Relaxed surfaces of MoZr5 (C2/m)

Miller indices refer to the conventional cell with roughly a = 10.5 Å, b = 5.0 Å, c = 6.1 Å, beta = 125.3°. A slab's termination, or an adsorbate's site, needn't be the most stable one. Unless it was free, the lattice is the bulk crystal's, which may come from another functional.

A (010) slab (5 Mo and 25 Zr atoms), relaxed in r2SCAN:
30
Lattice="6.0976 0 0 -0.1721 8.7228 0 0 0 24.7958" pbc="T T F"
Zr 0.75 2.522 7.387
Zr 5.175 6.2 7.387
Zr 3.049 0 7.591
Zr 3.874 3.061 7.719
Zr 2.052 5.662 7.719
Mo 0 0 7.819
Zr -0.086 4.361 9.838
Zr 2.079 1.701 9.888
Mo 2.963 4.361 9.926
Zr 3.846 7.022 9.888
Zr 5.104 1.332 9.986
Zr 0.821 7.39 9.986
Mo 0 0 12.398
Zr 3.049 0 12.398
Zr 0.8 2.591 12.398
Zr 3.91 3.115 12.398
Zr 2.015 5.608 12.398
Zr 5.125 6.132 12.398
Zr 5.104 1.332 14.809
Zr 0.821 7.39 14.809
Zr 2.079 1.701 14.908
Mo 2.963 4.361 14.87
Zr 3.846 7.022 14.908
Zr -0.086 4.361 14.957
Mo 0 0 16.977
Zr 3.874 3.061 17.077
Zr 2.052 5.662 17.077
Zr 3.049 0 17.205
Zr 0.75 2.522 17.409
Zr 5.175 6.2 17.409

A (001) slab (6 Mo and 30 Zr atoms), relaxed in r2SCAN:
36
Lattice="5.8135 0 0 1.687 8.8843 0 0 0 30.1316" pbc="T T F"
Zr 5.751 8.088 7.9
Zr 1.088 0.564 8.576
Zr 5.2 4.935 8.604
Zr 2.112 6.292 9.091
Zr 3.996 1.96 9.202
Mo 4.396 7.4 10.027
Mo 6.365 2.935 10.15
Zr 3.047 4.131 10.769
Zr 6.802 8.57 10.762
Zr 2.114 1.049 11.552
Zr 5.959 5.415 11.58
Zr 2.859 6.716 12.531
Zr 4.847 2.271 12.589
Zr 1.841 3.573 13.506
Zr 5.612 7.997 13.544
Zr 1.002 0.467 14.327
Zr 4.745 4.908 14.3
Mo 1.285 5.995 15.02
Mo 3.349 1.558 15.111
Zr 5.703 2.645 15.832
Zr 3.632 7.086 15.805
Zr 2.793 3.98 16.625
Zr 6.523 8.44 16.588
Zr 5.601 5.282 17.543
Zr 1.775 0.837 17.6
Zr 4.489 2.138 18.551
Zr 2.52 6.504 18.58
Zr 1.587 3.421 19.362
Zr 5.333 7.867 19.37
Mo 4.082 4.618 19.981
Mo 0.238 0.153 20.105
Zr 6.452 5.593 20.93
Zr 2.522 1.261 21.04
Zr 5.247 2.618 21.527
Zr 3.546 6.989 21.556
Zr 6.384 8.349 22.232

A (11-2) slab (5 Mo and 25 Zr atoms), relaxed in r2SCAN:
30
Lattice="5.8135 0 0 -1.4205 8.9893 0 0 0 25.1586" pbc="T T F"
Zr 2.369 1.255 7.479
Zr -0.984 6.402 7.562
Zr 1.959 7.543 7.626
Zr 5.223 2.82 7.763
Mo 5.745 0.007 7.94
Zr 2.36 4.377 7.851
Zr 0.311 5.07 9.919
Zr 4.226 0.796 10.023
Zr 1.314 2.297 10.062
Mo 3.756 3.648 10.065
Zr 0.139 8.165 10.105
Zr 3.208 6.595 10.169
Zr 2.268 4.473 12.447
Zr 5.304 2.859 12.579
Zr -0.643 6.011 12.561
Mo 1.687 7.354 12.579
Zr 4.017 8.697 12.597
Zr 2.527 1.245 12.712
Zr 0.166 8.113 14.99
Mo 1.038 2.071 15.093
Zr 3.48 3.421 15.096
Zr 0.569 4.923 15.136
Zr 3.234 6.543 15.053
Zr 4.483 0.649 15.24
Mo 4.863 5.711 17.219
Zr 2.434 1.342 17.308
Zr -0.428 2.898 17.395
Zr 1.415 7.165 17.532
Zr 4.358 8.306 17.596
Zr 2.425 4.464 17.68

A (20-1) slab (3 Mo and 15 Zr atoms), relaxed in r2SCAN with the first 6 atoms held:
18
Lattice="4.8979 0 0 -2.449 5.3711 0 0 0 27.7345" pbc="T T F"
Zr 2.449 3.783 12.451
Zr 0 1.779 12.753
Zr 0 5.147 13.055
Zr 2.449 1.944 15.175
Mo 0 3.559 15.229
Zr 2.449 5.174 15.283
Zr 0 5.181 7.609
Zr 0 1.668 8.047
Zr 2.449 3.736 8.085
Mo 0 0.083 10.217
Zr 2.449 1.574 10.296
Zr 0 3.655 10.266
Zr 0 1.951 17.438
Zr 0 5.364 17.751
Zr 2.449 3.454 18.015
Mo 2.449 1.685 19.971
Zr 0 0.257 20.076
Zr 0 3.402 20.173

A (10-1) slab (5 Mo and 25 Zr atoms), relaxed in r2SCAN:
30
Lattice="4.8979 0 0 0 8.7245 0 0 0 29.1156" pbc="T T F"
Zr 0 3.366 7.604
Zr 2.449 6.641 7.568
Zr 0 0.014 8.72
Mo 2.449 4.441 8.744
Zr 2.449 1.812 9.207
Zr 0 5.795 9.467
Zr 2.449 7.489 10.482
Zr 0 2.746 10.566
Mo 0 0.131 11.434
Zr 2.449 4.468 11.649
Zr 2.449 1.395 12.415
Zr 0 6.301 12.454
Zr 0 3.199 13.592
Zr 2.449 7.112 13.685
Zr 0 0.18 14.558
Mo 2.449 4.543 14.558
Zr 2.449 1.973 15.431
Zr 0 5.886 15.523
Zr 0 2.784 16.662
Zr 2.449 7.69 16.7
Zr 2.449 4.618 17.466
Mo 0 0.23 17.681
Zr 0 6.339 18.55
Zr 2.449 1.596 18.634
Zr 0 3.291 19.648
Zr 2.449 7.273 19.909
Zr 0 0.347 20.396
Mo 2.449 4.644 20.371
Zr 2.449 2.444 21.547
Zr 0 5.719 21.511

A (110) slab (4 Mo and 20 Zr atoms), relaxed in r2SCAN:
24
Lattice="5.8135 0 0 2.706 5.2463 0 0 0 30.8295" pbc="T T F"
Zr 4.071 1.589 7.688
Zr 3.45 4.699 7.734
Zr 6.296 3.783 8.893
Mo 2.083 1.173 9.21
Zr 5.378 0.764 10.23
Zr 3.571 3.278 10.467
Zr 2.646 0.451 11.884
Zr 6.488 2.915 11.926
Mo 4.176 2.47 13.279
Zr 8.392 5.102 13.301
Zr 1.771 2.063 14.499
Zr 5.608 4.47 14.783
Zr 4.708 1.641 16.046
Zr 2.732 4.047 16.33
Zr 1.924 1.008 17.529
Mo 6.141 3.641 17.551
Zr 4.965 0.413 18.946
Zr 3.828 3.195 18.903
Zr 6.746 2.832 20.362
Zr 2.232 0.101 20.599
Mo 8.233 4.938 21.619
Zr 4.02 2.327 21.936
Zr 1.053 1.412 23.096
Zr 6.246 4.521 23.141

A (201) slab (10 Mo and 50 Zr atoms), relaxed in r2SCAN:
60
Lattice="9.7958 0 0 2.449 10.0554 0 0 0 28.2237" pbc="T T F"
Zr 2.4 2.801 8.143
Zr 7.406 2.797 8.145
Mo 2.454 9.982 8.141
Zr 4.898 4.93 8.728
Zr 9.798 4.993 8.743
Zr 2.46 7.356 8.89
Zr 7.335 7.224 8.982
Zr 4.836 9.738 9.145
Zr 9.858 9.744 9.143
Zr 4.904 1.841 9.357
Zr 9.801 2.011 9.628
Mo 2.454 4.563 10.057
Mo 7.344 4.586 10.078
Zr 4.901 7.209 10.865
Zr 9.788 7.225 10.853
Zr 7.34 9.429 11.156
Zr 2.453 9.468 11.165
Zr 2.545 1.837 11.428
Zr 7.253 1.839 11.428
Zr 4.889 4.204 11.801
Zr 9.815 4.244 11.812
Zr 2.451 6.427 12.085
Zr 7.341 6.443 12.111
Mo 4.914 9.145 12.803
Mo 9.776 9.139 12.77
Zr 9.818 1.771 13.429
Zr 4.878 1.766 13.509
Zr 7.345 3.938 13.902
Zr 2.451 3.958 13.888
Zr 4.885 6.368 14.114
Zr 9.809 6.383 14.11
Zr 2.447 8.793 14.336
Zr 7.349 8.813 14.322
Zr 7.367 0.93 14.715
Zr 2.426 0.924 14.794
Mo 9.78 3.606 15.421
Mo 4.918 3.612 15.454
Zr 2.447 6.324 16.139
Zr 7.352 6.308 16.112
Zr 4.879 8.507 16.411
Zr 9.804 8.546 16.422
Zr 4.992 0.857 16.796
Zr 9.7 0.859 16.796
Zr 2.445 3.283 17.059
Zr 7.353 3.322 17.068
Zr 4.906 5.526 17.37
Zr 9.792 5.542 17.359
Mo 7.35 8.165 18.146
Mo 2.444 8.188 18.166
Zr 2.444 0.684 18.595
Zr 7.34 0.854 18.866
Zr 4.836 3.006 19.081
Zr 9.858 3.013 19.079
Zr 7.359 5.526 19.241
Zr 2.438 5.395 19.334
Zr 4.896 7.758 19.481
Zr 9.796 7.821 19.495
Mo 2.444 2.769 20.083
Zr 2.498 9.95 20.08
Zr 7.288 9.954 20.079

A (310) slab (5 Mo and 25 Zr atoms), relaxed in r2SCAN:
30
Lattice="6.0976 0 0 2.9627 8.5439 0 0 0 25.602" pbc="T T F"
Zr 7.919 6.734 7.45
Zr 0.941 1.708 7.773
Zr 3.172 4.099 7.895
Zr 3.913 1.019 8.045
Mo 6.492 4.366 8.009
Zr 4.994 6.951 8.132
Zr 5.267 2.845 10.015
Zr 3.024 8.43 10.21
Zr 7.177 5.661 10.269
Mo 6.098 8.423 10.268
Zr 2.171 2.643 10.446
Zr 4.043 5.397 10.613
Zr 5.279 7.123 12.537
Zr 4.103 1.309 12.657
Mo 3.135 4.091 12.801
Zr 6.184 4.091 12.801
Zr 8.264 6.873 12.945
Zr 0.991 1.059 13.065
Zr 2.227 2.785 14.989
Zr 4.099 5.539 15.156
Zr 5.19 2.522 15.333
Mo 3.134 8.303 15.334
Zr 6.208 8.297 15.392
Zr 7.1 5.337 15.587
Zr 1.276 1.232 17.47
Mo 5.876 3.816 17.592
Zr 8.455 7.163 17.556
Zr 3.098 4.084 17.707
Zr 5.329 6.474 17.829
Zr 4.448 1.449 18.152

A (101) slab (12 Mo and 60 Zr atoms), relaxed in r2SCAN:
72
Lattice="9.7958 0 0 0 14.854 0 0 0 25.7421" pbc="T T F"
Zr 4.961 7.717 7.706
Zr 9.682 7.843 7.657
Zr 2.452 9.971 7.786
Zr 0.006 12.154 7.754
Zr 7.254 10.056 7.86
Mo 7.372 5.014 8.164
Zr 2.429 7.143 9.047
Zr 4.995 4.866 9.158
Zr 9.733 4.939 9.172
Zr 7.34 7.333 9.331
Mo 4.838 9.73 9.31
Mo 9.788 9.913 9.275
Zr 2.524 12.765 9.291
Zr 7.308 12.833 9.302
Zr 7.376 2.492 9.405
Zr 0.015 0.009 9.502
Zr 2.431 2.364 9.508
Zr 4.909 0.209 9.654
Zr 4.913 12.132 10.777
Zr 2.474 9.936 10.887
Zr 7.299 9.977 10.936
Zr 0.005 12.191 10.864
Mo 2.454 0.027 11.054
Mo 7.364 0.031 11.062
Zr 0.094 7.448 11.056
Zr 4.806 7.364 11.062
Zr 2.434 4.945 11.237
Zr 7.365 4.987 11.227
Zr 9.791 2.739 11.324
Zr 4.908 2.768 11.331
Zr 2.457 2.215 12.715
Zr 0.008 14.806 12.738
Zr 7.35 2.217 12.755
Zr 4.909 14.801 12.821
Mo 0.039 4.983 12.871
Mo 4.866 4.983 12.871
Zr 4.909 10.019 12.921
Zr 2.505 12.41 12.871
Zr 7.304 12.41 12.871
Zr 7.35 7.749 12.987
Zr 2.457 7.751 13.027
Zr 0.008 10.014 13.004
Zr 4.908 7.198 14.411
Zr 9.791 7.227 14.418
Zr 2.434 5.021 14.505
Zr 7.365 4.979 14.515
Zr 0.094 2.518 14.686
Zr 4.806 2.602 14.68
Mo 2.454 9.939 14.688
Mo 7.364 9.935 14.68
Zr 7.299 14.843 14.806
Zr 2.474 0.03 14.855
Zr 0.005 12.629 14.878
Zr 4.913 12.688 14.965
Zr 4.909 9.757 16.089
Zr 2.431 7.602 16.234
Zr 0.015 9.957 16.24
Zr 7.376 7.474 16.337
Mo 4.838 0.236 16.432
Zr 7.34 2.633 16.411
Zr 7.308 11.987 16.44
Mo 9.788 0.053 16.467
Zr 2.524 12.055 16.451
Zr 9.733 5.027 16.571
Zr 4.995 5.1 16.584
Zr 2.429 2.823 16.695
Mo 7.372 4.952 17.578
Zr 7.254 14.764 17.882
Zr 4.961 2.249 18.036
Zr 0.006 12.666 17.988
Zr 2.452 14.849 17.956
Zr 9.682 2.123 18.085

A (31-1) slab (10 Mo and 50 Zr atoms), relaxed in r2SCAN:
60
Lattice="5.9031 0 0 2.4123 15.4551 0 0 0 29.2772" pbc="T T F"
Mo 8.084 15.424 8.095
Zr 2.499 4.315 8.278
Zr 3.682 12.042 8.267
Zr 3.494 1.222 8.557
Zr 4.667 9.018 8.781
Zr 6.74 13.221 9.041
Zr 5.456 5.399 9.073
Zr 0.506 2.274 9.306
Zr 1.756 10.027 9.4
Zr 2.723 6.905 9.556
Zr 3.978 14.525 9.674
Mo 3.829 3.453 10.327
Mo 5.016 11.151 10.343
Zr 5.014 0.016 11.018
Zr 6.221 7.668 11.072
Zr 1.362 4.619 11.33
Zr 2.584 12.294 11.39
Zr 2.237 1.283 11.816
Zr 3.416 8.968 11.801
Zr 4.312 5.683 12.202
Zr 5.536 13.383 12.216
Zr 5.313 2.552 12.43
Zr 6.523 10.236 12.441
Mo 1.801 6.862 13.201
Mo 3.013 14.594 13.193
Zr 3.06 3.416 13.984
Zr 4.272 11.13 14.001
Zr 4.06 0.273 14.235
Zr 5.27 7.994 14.262
Zr 6.123 4.69 14.639
Zr 7.329 12.418 14.639
Zr 1.073 1.386 15.015
Zr 2.283 9.107 15.042
Zr 3.284 5.964 15.293
Zr 4.484 13.706 15.276
Mo 4.542 2.518 16.076
Mo 5.742 10.242 16.085
Zr 6.933 6.829 16.847
Zr 8.135 14.6 16.837
Zr 2.032 3.697 17.075
Zr 3.22 11.453 17.061
Zr 2.927 0.412 17.477
Zr 4.106 8.097 17.461
Zr 4.981 4.761 17.948
Zr 6.172 12.541 17.888
Zr 6.026 1.712 18.205
Zr 7.232 9.364 18.259
Mo 3.739 13.684 18.934
Mo 2.515 5.928 18.951
Zr 4.777 10.311 19.604
Zr 3.62 2.476 19.721
Zr 7 14.808 19.878
Zr 5.837 7.106 19.971
Zr 0.887 3.981 20.204
Zr 2.016 11.614 20.236
Zr 1.676 0.362 20.496
Zr 2.85 8.158 20.72
Zr 3.844 5.066 21
Zr 5.073 12.794 21.01
Mo 6.575 9.411 21.182

A (21-1) slab (6 Mo and 30 Zr atoms), relaxed in r2SCAN:
36
Lattice="7.8211 0 0 2.9331 9.5657 0 0 0 24.13" pbc="T T F"
Zr 3.963 4.034 7.637
Zr 8.463 2.326 7.829
Zr 2.26 7.341 7.835
Zr 5.591 0.774 7.866
Zr 5.1 8.864 7.877
Mo 6.779 5.342 8.277
Zr 7.526 7.782 9.142
Mo 2.936 9.553 9.352
Zr 3.21 1.833 9.502
Zr 1.529 4.745 9.493
Zr 6.081 3.278 9.646
Zr 4.521 6.235 9.552
Zr 0.699 2.119 11.001
Zr 5.309 8.809 11.139
Zr 5.504 0.622 11.186
Mo 3.8 3.958 11.22
Zr 9.924 7.357 11.218
Zr 7.036 5.808 11.277
Zr 3.093 1.81 12.944
Zr 1.606 4.641 12.912
Zr 4.495 6.19 12.853
Mo 7.73 8.04 12.91
Zr 6.221 3.189 12.991
Zr 7.899 0.313 13.129
Zr 5.449 8.72 14.484
Zr 5.388 0.599 14.628
Zr 7.01 5.763 14.578
Zr 10.002 7.253 14.637
Mo 0.773 2.444 14.778
Zr 4.005 4.216 14.988
Mo 4.751 6.656 15.853
Zr 0.134 0.106 16.301
Zr 3.007 1.658 16.264
Zr 6.43 3.134 16.253
Zr 1.45 4.656 16.295
Zr 7.568 7.964 16.493

A (111) slab (10 Mo and 50 Zr atoms), relaxed in r2SCAN:
60
Lattice="7.8211 0 0 1.5524 11.5229 0 0 0 29.4531" pbc="T T F"
Zr 3.862 7.249 7.749
Zr 2.924 1.424 7.806
Zr 6.463 10.304 7.797
Zr 2.411 10.63 8.813
Zr 1.769 4.913 8.896
Zr 6.082 1.365 9.076
Zr 7.042 7.287 9.139
Mo 3.782 3.19 9.235
Mo 4.644 8.996 9.287
Zr 4.49 5.716 10.195
Zr 5.184 11.519 10.296
Zr 1.305 1.962 10.44
Zr 7.032 4.278 10.381
Zr 2.21 7.754 10.373
Zr 7.763 10.023 10.481
Zr 4.69 2.622 11.731
Mo 7.672 6.507 11.746
Mo 6.84 0.769 11.77
Zr 5.455 8.319 11.834
Zr 2.176 4.652 11.923
Zr 2.872 10.458 11.968
Zr 7.546 3.076 13.08
Zr 8.317 8.799 13.123
Zr 5.343 5.315 13.25
Zr 6.108 11.05 13.333
Zr 2.266 1.719 13.438
Zr 3.052 7.515 13.445
Zr 7.67 0.072 14.589
Zr 8.477 5.84 14.552
Mo 2.941 4.027 14.702
Mo 3.702 9.809 14.751
Zr 5.241 2.242 14.864
Zr 5.987 7.996 14.901
Zr 2.824 0.594 16.015
Zr 3.591 6.322 16.008
Zr 0.535 2.787 16.12
Zr 1.299 8.521 16.203
Zr 6.147 5.037 16.33
Zr 6.917 10.761 16.373
Zr 3.77 3.378 17.485
Zr 4.466 9.185 17.531
Zr 1.188 5.518 17.619
Mo 6.071 1.545 17.683
Mo 6.792 7.329 17.707
Zr 1.952 11.215 17.722
Zr 3.785 0.352 19.013
Zr 6.701 3.814 18.972
Zr 4.432 6.083 19.08
Zr 7.432 9.558 19.072
Zr 1.458 2.318 19.157
Zr 2.152 8.121 19.258
Mo 1.998 4.84 20.166
Mo 2.861 10.646 20.218
Zr 7.422 6.55 20.314
Zr 6.83 0.949 20.377
Zr 4.231 3.207 20.64
Zr 4.873 8.924 20.557
Zr 2.166 0.89 21.647
Zr 8 3.533 21.656
Zr 2.781 6.587 21.704
